Relaxed structures from a DFT study of an N dangling bond (backed by two Si) near the interface of Si3N4 on the polar faces of GaN

They can include metastable forms and reference structures, such as a clean host or a free molecule. Learned potentials proposed many of the starting structures, and made any amorphous part.

A reaction's end (Ga75H22N146Si50, net moment 1 μB), relaxed in r2SCAN:
293
Lattice="11.4786 0 0 -0.4415 11.4701 0 -0.2932 -0.2245 23.9293" pbc="T T T"
H 7.246 10.213 0.033
N 10.139 1.21 0.449
N 9.125 4.347 0.73
N 4.255 11.06 0.748
N 1.651 0.392 0.836
N 6.949 1.934 0.801
N 3.817 2.703 0.834
N 6.096 4.962 0.772
N 10.489 9.578 0.849
N 0.727 3.538 0.876
N 3 5.757 0.909
N -0.115 6.492 0.887
N 5.217 8.056 0.903
N 2.101 8.796 0.876
N 8.251 7.326 1.002
N 7.381 10.371 1.021
Ga 8.693 2.449 1.265
Ga 9.198 10.947 1.331
Ga 6.486 0.237 1.433
Ga 3.339 0.881 1.436
Ga 0.379 1.649 1.36
Ga 5.661 3.149 1.418
Ga 4.707 6.238 1.427
Ga 0.794 10.151 1.412
Ga 2.548 4.053 1.495
Ga 7.802 5.522 1.505
Ga 1.721 6.978 1.476
Ga 10.054 7.818 1.511
Ga 3.864 9.315 1.489
Ga 10.871 4.745 1.563
Ga 6.942 8.591 1.591
N 0.329 1.711 3.346
N 8.759 2.473 3.285
N 9.186 10.917 3.313
N 6.497 0.169 3.393
N 3.444 0.925 3.393
N 5.624 3.238 3.377
N 2.538 3.973 3.435
N 7.842 5.52 3.42
N 4.781 6.294 3.398
N 1.656 7.059 3.429
N 10.055 7.83 3.429
N 3.869 9.342 3.411
N 0.778 10.098 3.384
N 10.921 4.767 3.456
N 6.96 8.591 3.491
Ga 1.656 0.427 3.995
Ga 10.063 1.214 4.004
Ga 6.977 1.965 3.964
Ga 3.875 2.705 4.036
Ga 0.781 3.462 4.046
Ga 9.157 4.224 4.041
Ga 6.064 5.005 4.04
Ga 2.999 5.774 4.017
Ga 2.089 8.845 4.048
Ga 10.496 9.64 4.021
Ga 7.421 10.41 4.017
Ga -0.094 6.561 4.073
Ga 8.295 7.31 4.07
Ga 5.186 8.064 4.071
Ga 4.311 11.135 4.053
N 6.982 1.968 5.935
N 1.667 0.441 5.966
N 10.07 1.209 5.967
N 3.882 2.723 5.984
N 0.792 3.485 5.99
N 9.18 4.253 5.978
N 6.087 5.015 5.977
N 3.001 5.783 5.973
N -0.093 6.561 6.007
N 8.308 7.327 5.998
N 5.197 8.08 6.002
N 2.106 8.862 5.989
N 10.505 9.639 5.968
N 7.429 10.401 5.966
N 4.319 11.143 5.997
Ga 6.533 0.194 6.604
Ga 3.425 0.947 6.626
Ga 0.359 1.708 6.64
Ga 8.735 2.468 6.605
Ga 5.652 3.225 6.601
Ga 2.56 4.002 6.619
Ga 10.955 4.763 6.615
Ga 7.851 5.535 6.592
Ga 4.762 6.285 6.615
Ga 1.692 7.069 6.608
Ga 10.076 7.865 6.62
Ga 6.973 8.616 6.591
Ga 3.872 9.359 6.622
Ga 0.788 10.14 6.636
Ga 9.188 10.901 6.624
N 5.656 3.23 8.548
N 7.862 5.558 8.519
N 1.707 7.081 8.542
N 6.981 8.626 8.528
N 6.532 0.189 8.563
N 3.433 0.957 8.576
N 0.376 1.716 8.605
N 8.743 2.487 8.551
N 2.568 4.008 8.57
N 10.979 4.779 8.56
N 4.779 6.283 8.556
N 10.094 7.9 8.563
N 3.882 9.352 8.556
N 0.805 10.143 8.599
N 9.197 10.905 8.578
Ga 9.189 4.294 9.135
Ga -0.066 6.595 9.137
Ga 8.318 7.35 9.124
Ga 5.224 8.078 9.146
Ga 10.073 1.221 9.202
Ga 6.979 1.971 9.195
Ga 3.89 2.738 9.217
Ga 0.823 3.503 9.247
Ga 6.113 5.009 9.169
Ga 3.004 5.794 9.199
Ga 2.124 8.853 9.22
Ga 7.429 10.395 9.194
Ga 4.306 11.136 9.18
Ga 1.698 0.437 9.288
Ga 10.533 9.678 9.284
N 8.338 7.379 11.033
N 10.06 1.247 11.134
N 9.191 4.346 11.054
N 6.136 4.986 11.116
N 3.007 5.805 11.136
N -0.06 6.639 11.051
N 5.251 8.05 11.077
N 4.275 11.097 11.112
N 6.991 1.962 11.158
N 3.9 2.749 11.162
N 0.827 3.525 11.239
N 2.15 8.836 11.168
N 7.426 10.4 11.158
N 1.716 0.433 11.261
N 10.552 9.751 11.305
Ga 10.959 4.869 11.638
Ga 6.472 0.16 11.714
Ga 8.771 2.569 11.693
Ga 7.866 5.63 11.72
Ga 4.794 6.26 11.704
Ga 10.087 7.905 11.71
Ga 7.003 8.593 11.704
Ga 3.935 9.287 11.74
Ga 0.347 1.71 11.85
Ga 5.665 3.218 11.775
Ga 1.678 7.056 11.797
Ga 3.487 0.965 11.867
Ga 2.612 4.05 11.898
Ga 9.127 11.005 11.865
Ga 0.929 10.107 11.989
H 3.76 1.126 13.442
H 0.194 1.5 13.383
N 6.107 0.008 13.547
N 8.959 2.966 13.539
N 10.799 5.217 13.557
N 8.091 5.796 13.634
N 5.025 6.126 13.597
N 10.005 7.849 13.602
N 7.012 8.305 13.597
N 1.414 7.156 13.713
N 4.085 8.703 13.721
N 2.992 4.264 13.751
N 9.043 0.008 13.91
N 5.603 3.146 13.855
N 1.586 9.848 13.913
H -0.006 4.556 13.982
H 6.579 3.389 14.067
Si 9.161 4.589 14.067
H 4.288 9.643 14.099
Si -0.212 6.857 14.216
Si 8.427 7.436 14.153
Si 5.524 7.629 14.188
Si 4.584 4.661 14.339
H 0.441 2.667 14.399
Si 2.403 8.367 14.441
H 9.338 10.982 14.465
Si 5.612 1.348 14.575
Si 6.981 11.189 14.594
Si 8.849 1.726 14.694
N 0.559 3.409 15.095
Si 2.199 3.89 15.201
Si 0.916 10.656 15.191
N 7.273 1.386 15.264
N 1.533 0.86 15.469
N 9.21 4.327 15.732
N 10.697 10.664 15.657
N 3.402 2.76 15.821
N 4.678 0.49 15.908
N 10.106 1.837 15.892
N -0.396 6.767 15.941
N 5.748 7.667 15.9
N 8.521 7.862 15.873
N 6.652 10.2 15.916
Si 10.626 3.455 16.138
N 4.742 4.86 16.068
N 2.849 8.106 16.122
Si -0.081 0.826 16.264
Si 3.021 1.218 16.289
H 9.06 5.122 16.337
N 1.994 5.255 16.271
Si 7.095 8.614 16.435
N 1.351 10.117 16.816
Si 9.877 7.578 16.909
Si 4.414 7.962 16.861
Si 5.337 10.911 16.889
Si 4.548 3.377 16.972
Si 0.523 5.698 17.006
H 6.446 2.12 17.058
Si 3.45 5.427 17.143
Si -0.294 10.225 17.27
Si 2.6 9.289 17.49
N 4.331 9.618 17.467
N -0.368 4.197 17.563
N 5.709 2.4 17.711
N 2.543 1.462 17.919
H 6.963 6.144 17.88
N 10.42 8.924 17.949
N -0.105 0.331 17.987
N 4.036 6.75 18.071
N 7.169 8.823 18.145
N 6.891 0.167 18.16
N 3.507 4.065 18.171
N 9.563 6.502 18.181
H 2.004 0.722 18.344
N 0.77 6.663 18.347
H 8.836 2.155 18.549
Si 8.087 6.033 18.831
Si 7.421 10.423 18.869
Si 2.648 2.843 18.958
Si 10.127 3.917 19.033
Si 5.92 1.308 19.131
N 9.693 2.231 19.094
N 2.198 8.955 19.172
N 8.405 4.439 19.333
Si 10.416 0.725 19.415
Si 10.853 6.591 19.471
Si 1.897 7.256 19.478
N 9.034 10.708 19.487
Si 10.159 9.354 19.62
Si 6.599 8.192 19.696
Si 4.416 6.283 19.799
N 4.983 -0.049 19.92
N 1.345 3.182 20.047
N 3.865 2.33 20.057
N 5.536 4.913 20.145
N 10.937 4.985 20.078
N 5.003 7.94 20.222
N 2.775 5.929 20.254
N 7.622 6.947 20.265
N 6.696 9.815 20.31
N 6.436 2.469 20.363
Si 7.166 4.024 20.415
N 9.873 7.825 20.356
N 2.138 0.365 20.493
Si 1.756 10.083 20.502
N 0.025 9.845 20.607
Si 4.936 3.386 20.736
Si 1.104 5.005 20.748
N 0.684 7.04 20.685
Si 3.778 0.78 20.751
Si 4.813 9.765 20.763
Si 1.146 1.705 21.041
N 11.018 0.974 21.133
H -0.321 10.633 21.172
H 0.598 7.64 21.483
Si 8.696 7.418 21.588
N 3.147 9.857 21.614
Si 7.261 10.152 21.93
N 8.371 0.331 22.127
N 7.355 4.266 22.178
N 4.05 0.948 22.444
H 7.565 0.899 22.415
N 4.519 3.648 22.391
N 8.19 8.802 22.388
N 5.525 10.178 22.376
Si 9.824 1.278 22.496
N 10.126 3.061 22.545
N 0.685 5.015 22.488
N 9.438 6.04 22.503
N 1.67 2.389 22.556
H 5.523 6.117 22.571
Si 8.923 4.357 22.887
Si 5.788 4.711 22.948
H -0.038 7.682 22.874
Si 4.026 10.828 22.922
Si 3.417 2.425 23.037
Si 0.373 3.434 23.078
Si -0.397 6.263 23.066
H 4.976 7.881 23.813
H 1.861 8.567 23.786
H 10.116 9.295 23.76
H 7.944 7.234 23.921

A reaction's end (Ga75H22N146Si50, net moment 1 μB), relaxed in r2SCAN:
293
Lattice="11.4786 0 0 -0.4415 11.4701 0 -0.2932 -0.2245 23.9293" pbc="T T T"
H 7.252 10.308 0.023
N 10.165 1.233 0.448
N 0.028 6.646 0.528
N 9.182 4.407 0.689
N 6.995 1.969 0.798
N 3.844 2.717 0.841
N 0.761 3.571 0.847
N 6.13 4.983 0.762
N 10.539 9.643 0.817
N 4.303 11.091 0.779
N 1.688 0.444 0.914
N 3.055 5.781 0.864
N 8.303 7.359 0.928
N 5.264 8.082 0.895
N 2.164 8.865 0.858
N 7.419 10.407 1.013
Ga 8.74 2.499 1.254
Ga 9.232 10.979 1.328
Ga 6.53 0.276 1.447
Ga 0.396 1.693 1.381
Ga 5.695 3.175 1.41
Ga 10.951 4.888 1.416
Ga 4.751 6.265 1.414
Ga 1.778 7.032 1.363
Ga 10.133 7.845 1.354
Ga 0.838 10.183 1.437
Ga 3.387 0.91 1.473
Ga 2.585 4.089 1.467
Ga 7.844 5.564 1.46
Ga 3.919 9.342 1.501
Ga 6.998 8.619 1.56
N 8.796 2.508 3.271
N 10.967 4.84 3.337
N 10.105 7.85 3.316
N 9.219 10.943 3.307
N 6.533 0.2 3.401
N 3.481 0.953 3.419
N 0.351 1.75 3.354
N 5.655 3.264 3.37
N 2.571 4.005 3.409
N 7.874 5.553 3.38
N 4.815 6.32 3.384
N 1.691 7.093 3.352
N 3.911 9.368 3.419
N 0.814 10.126 3.394
N 7.002 8.616 3.464
Ga 1.683 0.46 3.996
Ga 10.088 1.242 4.002
Ga 7.012 1.999 3.96
Ga 3.903 2.74 4.034
Ga 0.802 3.518 4.002
Ga 9.211 4.271 3.981
Ga 6.102 5.033 4.021
Ga 3.024 5.81 3.983
Ga -0.053 6.607 4.02
Ga 8.351 7.338 4.018
Ga 2.125 8.861 4.032
Ga 10.525 9.649 3.988
Ga 7.455 10.431 4.01
Ga 5.23 8.085 4.06
Ga 4.348 11.16 4.064
N 7.007 1.989 5.931
N 9.215 4.277 5.933
N 3.022 5.808 5.948
N 10.527 9.649 5.944
N 1.688 0.461 5.967
N 10.092 1.226 5.963
N 3.902 2.747 5.982
N 0.809 3.515 5.957
N 6.115 5.035 5.961
N -0.066 6.585 5.965
N 8.343 7.346 5.958
N 5.227 8.097 5.993
N 2.131 8.876 5.977
N 7.453 10.416 5.96
N 4.344 11.161 6.005
Ga 6.56 0.211 6.602
Ga 3.446 0.968 6.625
Ga 0.38 1.735 6.627
Ga 8.762 2.495 6.588
Ga 5.674 3.246 6.593
Ga 2.577 4.027 6.602
Ga 10.979 4.791 6.592
Ga 7.884 5.555 6.563
Ga 4.784 6.301 6.6
Ga 1.712 7.086 6.597
Ga 10.102 7.879 6.604
Ga 7.004 8.627 6.578
Ga 3.896 9.372 6.616
Ga 0.809 10.154 6.623
Ga 9.214 10.913 6.614
N 8.758 2.498 8.539
N 5.667 3.238 8.543
N 10.992 4.791 8.543
N 7.88 5.566 8.499
N 4.788 6.289 8.546
N 1.718 7.089 8.537
N 6.997 8.628 8.52
N 6.548 0.195 8.562
N 3.446 0.968 8.579
N 0.389 1.729 8.598
N 2.578 4.02 8.559
N 10.109 7.905 8.552
N 3.893 9.357 8.553
N 0.817 10.15 8.594
N 9.214 10.91 8.573
Ga 9.204 4.302 9.126
Ga -0.054 6.601 9.138
Ga 8.334 7.355 9.12
Ga 5.235 8.083 9.141
Ga 10.086 1.228 9.195
Ga 6.993 1.979 9.188
Ga 3.898 2.751 9.217
Ga 0.834 3.515 9.242
Ga 6.128 5.018 9.156
Ga 3.014 5.801 9.199
Ga 2.134 8.86 9.223
Ga 7.444 10.398 9.189
Ga 4.318 11.142 9.177
Ga 1.708 0.444 9.285
Ga 10.546 9.681 9.285
N 9.197 4.339 11.048
N 8.345 7.376 11.034
N 10.064 1.241 11.133
N 6.141 4.984 11.106
N 3.006 5.801 11.143
N -0.059 6.634 11.056
N 5.247 8.045 11.076
N 4.277 11.093 11.111
N 6.993 1.959 11.155
N 3.897 2.756 11.17
N 0.828 3.526 11.238
N 2.147 8.831 11.178
N 7.43 10.393 11.155
N 1.719 0.428 11.268
N 10.555 9.742 11.317
Ga 10.96 4.866 11.648
Ga 6.476 0.153 11.712
Ga 8.774 2.563 11.691
Ga 7.871 5.622 11.711
Ga 4.797 6.25 11.703
Ga 10.091 7.897 11.729
Ga 6.999 8.586 11.702
Ga 3.933 9.281 11.749
Ga 5.669 3.217 11.774
Ga 1.676 7.049 11.813
Ga 3.492 0.964 11.864
Ga 0.351 1.71 11.852
Ga 2.604 4.051 11.921
Ga 9.127 10.999 11.867
Ga 0.93 10.102 12.008
H 3.773 1.122 13.445
H 0.204 1.516 13.388
N 6.1 -0.017 13.543
N 8.943 2.945 13.542
N 10.791 5.193 13.578
N 8.08 5.769 13.627
N 5.013 6.096 13.598
N 9.996 7.814 13.626
N 6.986 8.277 13.591
N 1.402 7.12 13.735
N 4.061 8.674 13.739
N 2.955 4.264 13.793
N 9.026 -0.015 13.924
N 5.58 3.128 13.861
H -0.016 4.529 13.996
N 1.571 9.808 13.952
H 6.552 3.374 14.085
Si 9.148 4.565 14.073
Si 8.401 7.41 14.146
H 4.265 9.611 14.121
Si 5.498 7.603 14.191
Si -0.219 6.828 14.255
H 0.446 2.651 14.439
Si 4.559 4.641 14.352
Si 2.386 8.328 14.475
H 9.324 10.959 14.474
Si 5.593 1.317 14.568
Si 6.96 11.163 14.61
Si 8.832 1.705 14.699
N 0.551 3.39 15.14
Si 0.895 10.59 15.243
N 7.254 1.363 15.269
Si 2.176 3.892 15.258
N 1.52 0.797 15.497
N 9.199 4.315 15.74
N 10.671 10.631 15.667
N 3.367 2.729 15.848
N 4.655 0.449 15.9
N 10.094 1.824 15.894
N 5.699 7.638 15.902
N 8.468 7.833 15.856
N 6.597 10.164 15.921
N -0.393 6.764 16.001
N 4.712 4.823 16.083
Si 10.611 3.445 16.16
N 2.809 8.032 16.162
Si -0.107 0.792 16.268
Si 3.016 1.167 16.279
H 9.039 5.105 16.351
N 1.957 5.241 16.383
Si 7.043 8.577 16.437
Si 9.809 7.561 16.892
Si 4.381 7.918 16.895
N 1.29 10.019 16.884
Si 5.278 10.858 16.91
Si 4.537 3.334 16.979
H 6.422 2.056 17.061
Si 0.5 5.727 17.129
Si 3.449 5.387 17.195
Si -0.362 10.186 17.292
N 4.257 9.57 17.516
N 11.072 4.188 17.602
Si 2.52 9.165 17.585
N 5.696 2.355 17.717
N 2.583 1.349 17.926
H 6.826 6.049 17.852
N 10.3 8.894 17.92
N -0.149 0.309 17.984
N 9.418 6.431 18.111
N 4.07 6.688 18.096
N 7.093 8.763 18.148
N 6.856 0.116 18.166
N 3.496 3.999 18.198
H 2.039 0.608 18.342
H 8.755 2.106 18.616
N 0.616 6.713 18.556
Si 7.948 5.98 18.801
Si 2.675 2.726 18.939
Si 7.376 10.358 18.873
Si 10.063 3.857 19.042
Si 5.912 1.268 19.148
N 9.639 2.179 19.113
N 8.36 4.41 19.334
N 2.133 8.836 19.305
Si 10.371 0.663 19.411
Si 10.605 6.47 19.385
N 8.983 10.65 19.49
Si 10.127 9.278 19.614
Si 6.523 8.127 19.715
Si 4.293 6.277 19.821
N 4.986 -0.077 19.949
Si 1.597 7.268 19.887
N 1.32 3.034 19.984
N 3.834 2.285 20.105
N 10.927 4.932 20.075
N 5.443 4.897 20.167
N 7.552 6.885 20.242
N 2.581 5.885 20.289
N 4.92 7.911 20.267
N 6.65 9.754 20.316
N 6.408 2.461 20.37
Si 7.124 4.019 20.436
N 9.989 7.745 20.366
N -0.013 9.929 20.44
N 2.153 0.312 20.518
Si 1.126 4.67 20.633
Si 1.718 10.043 20.559
Si 3.784 0.729 20.795
Si 4.903 3.361 20.752
Si 4.791 9.728 20.799
H -0.382 10.709 20.995
N 10.993 0.934 21.133
Si 1.138 1.594 21.056
N 0.615 7.255 21.395
Si 8.717 7.372 21.489
N 3.152 9.857 21.659
Si 7.27 10.094 21.915
N 8.37 0.284 22.146
N 7.363 4.29 22.175
N 0.773 4.831 22.344
N 8.226 8.752 22.319
N 4.515 3.63 22.409
N 9.533 6.013 22.364
N 5.54 10.138 22.405
H 7.567 0.827 22.485
N 4.082 0.929 22.474
Si 9.81 1.254 22.498
N 10.123 3.03 22.527
N 1.674 2.288 22.551
H 5.497 6.116 22.561
Si -0.193 6.241 22.619
H 0.522 9.976 22.678
Si 8.965 4.383 22.843
Si 5.786 4.718 22.941
Si 3.432 2.397 23.049
H 0.726 10.599 23.05
Si 4.057 10.815 22.955
Si 0.383 3.347 23.055
H 10.208 9.407 23.724
H 7.956 7.286 23.847
H 5.008 7.917 23.805
H 1.913 8.67 23.766

A reaction's end (Ga75H22N146Si50, net moment 1 μB), relaxed in r2SCAN:
293
Lattice="11.4786 0 0 -0.4415 11.4701 0 -0.2932 -0.2245 23.9293" pbc="T T T"
H 7.205 10.37 0.027
N 0.027 6.621 0.534
N 10.062 1.271 0.655
N 9.171 4.401 0.697
N 6.959 1.968 0.819
N 3.816 2.712 0.824
N 0.762 3.551 0.828
N 6.12 4.976 0.766
N 2.139 8.862 0.848
N 10.514 9.655 0.809
N 4.284 11.09 0.776
N 1.657 0.435 0.877
N 3.044 5.773 0.864
N 8.293 7.341 0.929
N 5.241 8.074 0.89
N 7.401 10.394 1.017
Ga 8.7 2.49 1.321
Ga 10.143 7.827 1.348
Ga 0.354 1.674 1.388
Ga 5.66 3.168 1.416
Ga 10.944 4.847 1.416
Ga 4.737 6.254 1.417
Ga 1.775 7.026 1.369
Ga 0.832 10.194 1.444
Ga 9.202 11.01 1.397
Ga 6.507 0.277 1.468
Ga 3.349 0.908 1.46
Ga 2.562 4.079 1.459
Ga 7.835 5.537 1.484
Ga 3.896 9.34 1.495
Ga 6.973 8.607 1.554
N 8.758 2.516 3.334
N 10.953 4.828 3.34
N 10.094 7.847 3.304
N 6.517 0.194 3.417
N 3.462 0.949 3.412
N 0.342 1.743 3.373
N 5.631 3.263 3.377
N 2.555 4.002 3.407
N 7.86 5.548 3.397
N 4.802 6.315 3.385
N 1.68 7.089 3.354
N 3.896 9.364 3.413
N 0.802 10.123 3.398
N 9.199 10.924 3.354
N 6.989 8.609 3.456
Ga 1.669 0.459 4.006
Ga 10.071 1.244 4.012
Ga 6.985 1.999 3.986
Ga 3.882 2.736 4.036
Ga 0.791 3.509 4.009
Ga 9.198 4.271 4.007
Ga 6.085 5.028 4.029
Ga 3.011 5.803 3.983
Ga -0.064 6.596 4.015
Ga 8.338 7.335 4.018
Ga 2.113 8.857 4.034
Ga 10.517 9.641 4.001
Ga 7.434 10.421 4.028
Ga 5.216 8.081 4.058
Ga 4.327 11.158 4.064
N 3.013 5.805 5.948
N 1.679 0.458 5.976
N 10.082 1.224 5.976
N 6.989 1.986 5.952
N 3.89 2.744 5.985
N 0.8 3.514 5.964
N 9.208 4.281 5.954
N 6.105 5.033 5.968
N -0.075 6.583 5.962
N 8.335 7.347 5.958
N 5.219 8.095 5.991
N 2.123 8.874 5.978
N 10.521 9.644 5.954
N 7.439 10.412 5.974
N 4.33 11.159 6.006
Ga 6.546 0.207 6.61
Ga 3.437 0.966 6.63
Ga 0.371 1.734 6.632
Ga 8.751 2.494 6.594
Ga 5.659 3.246 6.602
Ga 2.567 4.025 6.606
Ga 10.973 4.791 6.6
Ga 7.874 5.557 6.569
Ga 4.774 6.301 6.601
Ga 1.704 7.084 6.594
Ga 10.095 7.875 6.609
Ga 6.995 8.623 6.583
Ga 3.888 9.37 6.616
Ga 0.803 10.151 6.629
Ga 9.206 10.911 6.617
N 8.754 2.5 8.545
N 5.661 3.24 8.55
N 10.991 4.793 8.549
N 7.875 5.569 8.504
N 4.784 6.291 8.546
N 1.714 7.088 8.534
N 6.994 8.627 8.523
N 6.542 0.194 8.568
N 3.442 0.968 8.584
N 0.387 1.73 8.604
N 2.574 4.02 8.562
N 10.106 7.904 8.555
N 3.89 9.358 8.553
N 0.815 10.15 8.598
N 9.211 10.91 8.575
Ga 9.201 4.305 9.127
Ga -0.056 6.602 9.141
Ga 8.332 7.355 9.124
Ga 5.232 8.084 9.141
Ga 10.083 1.229 9.196
Ga 6.988 1.98 9.188
Ga 3.893 2.752 9.22
Ga 0.831 3.516 9.245
Ga 6.125 5.02 9.157
Ga 3.011 5.802 9.198
Ga 2.133 8.858 9.22
Ga 7.441 10.398 9.188
Ga 4.313 11.142 9.18
Ga 1.704 0.445 9.289
Ga 10.543 9.681 9.285
N 9.2 4.346 11.049
N 8.348 7.379 11.037
N 10.065 1.246 11.134
N 6.145 4.987 11.106
N 3.01 5.804 11.141
N -0.055 6.637 11.058
N 5.251 8.05 11.074
N 4.277 11.095 11.115
N 6.993 1.961 11.153
N 3.897 2.758 11.173
N 0.831 3.53 11.241
N 2.151 8.83 11.173
N 7.433 10.396 11.153
N 1.72 0.432 11.272
N 10.558 9.745 11.315
Ga 10.963 4.87 11.649
Ga 6.479 0.155 11.709
Ga 8.773 2.569 11.686
Ga 7.873 5.626 11.715
Ga 4.801 6.256 11.697
Ga 10.097 7.9 11.728
Ga 7.003 8.591 11.699
Ga 3.936 9.283 11.748
Ga 5.671 3.219 11.769
Ga 1.681 7.051 11.811
Ga 3.494 0.967 11.867
Ga 0.35 1.715 11.853
Ga 2.609 4.056 11.92
Ga 9.13 11.003 11.864
Ga 0.936 10.102 12
H 3.789 1.128 13.445
H 0.196 1.533 13.389
N 6.113 -0.013 13.54
N 8.939 2.958 13.534
N 10.8 5.2 13.581
N 8.09 5.78 13.631
N 5.03 6.106 13.589
N 10.01 7.82 13.625
N 6.998 8.289 13.589
N 1.415 7.118 13.735
N 4.077 8.674 13.736
N 2.972 4.281 13.788
N 9.034 -0.01 13.914
N 5.597 3.135 13.852
N 1.605 9.804 13.93
H -0.004 4.537 13.995
H 6.572 3.38 14.066
Si 9.155 4.573 14.075
Si 8.413 7.422 14.142
H 4.275 9.614 14.116
Si 5.512 7.61 14.186
Si 4.58 4.65 14.339
Si -0.206 6.835 14.256
H 0.473 2.674 14.432
Si 2.404 8.324 14.469
H 9.341 10.966 14.457
Si 5.609 1.325 14.559
Si 6.972 11.169 14.606
Si 8.844 1.713 14.684
N 0.579 3.403 15.143
Si 0.932 10.593 15.213
N 7.27 1.369 15.263
Si 2.202 3.91 15.257
N 1.556 0.802 15.453
N 10.702 10.633 15.605
N 9.215 4.321 15.742
N 3.4 2.744 15.832
N 8.482 7.858 15.85
N 4.673 0.457 15.891
N 10.123 1.837 15.854
N 5.708 7.649 15.897
N 6.607 10.174 15.922
N -0.37 6.788 16.005
N 4.744 4.839 16.066
Si -0.077 0.799 16.205
Si 10.634 3.458 16.156
N 2.82 8.034 16.161
Si 3.041 1.179 16.251
H 9.068 5.119 16.346
N 1.984 5.256 16.391
Si 7.051 8.588 16.43
Si 9.823 7.585 16.884
Si 4.39 7.931 16.892
N 1.305 10.026 16.862
Si 5.285 10.866 16.909
H 6.458 2.05 17.05
Si 4.581 3.346 16.956
Si 0.528 5.754 17.137
Si 3.485 5.397 17.184
Si -0.355 10.2 17.239
N 4.258 9.579 17.517
N -0.385 4.226 17.59
Si 2.52 9.17 17.585
N 5.735 2.365 17.701
H 6.813 6.058 17.838
N -0.134 0.32 17.909
N 2.6 1.362 17.892
N 10.324 8.922 17.911
N 9.408 6.444 18.084
N 4.094 6.699 18.093
N 7.093 8.768 18.145
N 6.854 0.117 18.167
N 3.552 4.01 18.179
H 2.046 0.629 18.308
H 8.739 2.179 18.457
N 0.627 6.751 18.576
Si 7.936 5.994 18.783
Si 2.727 2.737 18.9
Si 7.395 10.37 18.863
N 9.618 2.225 18.967
Si 10.068 3.893 19.015
Si 5.911 1.283 19.146
Si 10.378 0.734 19.307
N 8.37 4.446 19.344
N 2.122 8.855 19.325
Si 10.593 6.508 19.356
N 9.001 10.694 19.448
Si 10.133 9.323 19.611
Si 6.508 8.139 19.698
Si 4.294 6.269 19.816
N 1.387 3.064 19.933
Si 1.625 7.273 19.931
N 5.004 -0.098 19.954
N 3.903 2.263 20.046
N 10.947 4.969 20.058
N 5.45 4.9 20.168
N 7.501 6.873 20.244
N 2.588 5.872 20.267
N 9.917 7.786 20.298
N 4.91 7.929 20.266
N 6.691 9.746 20.32
N 6.436 2.465 20.37
Si 7.142 4.025 20.441
N 2.18 0.321 20.464
Si 1.156 4.655 20.604
N -0.025 9.907 20.593
Si 1.721 10.072 20.568
Si 4.924 3.359 20.747
Si 3.802 0.728 20.776
Si 4.764 9.722 20.797
N 11.027 1.013 20.907
Si 1.146 1.611 20.968
H -0.368 10.791 21.009
Si 8.729 7.29 21.407
H 0.176 8.228 21.52
N 0.711 7.36 21.551
N 3.134 9.862 21.679
Si 7.211 10.192 21.899
N 8.414 0.26 22.205
N 7.37 4.297 22.179
N 0.78 4.807 22.313
N 8.187 8.744 22.286
N 4.512 3.627 22.397
N 9.549 6.017 22.354
N 5.522 10.152 22.396
N 4.083 0.938 22.455
H 7.654 0.864 22.543
N 1.679 2.284 22.489
N 10.137 2.991 22.542
Si 9.982 1.13 22.57
H 5.5 6.11 22.565
Si -0.142 6.219 22.643
Si 8.977 4.335 22.85
Si 5.785 4.708 22.944
Si 3.409 2.397 23.029
Si 0.372 3.311 23.027
Si 4.032 10.829 22.957
H 8.687 8.849 23.159
H 10.346 9.552 23.731
H 7.91 7.106 23.846
H 4.976 7.898 23.799
H 1.892 8.653 23.755
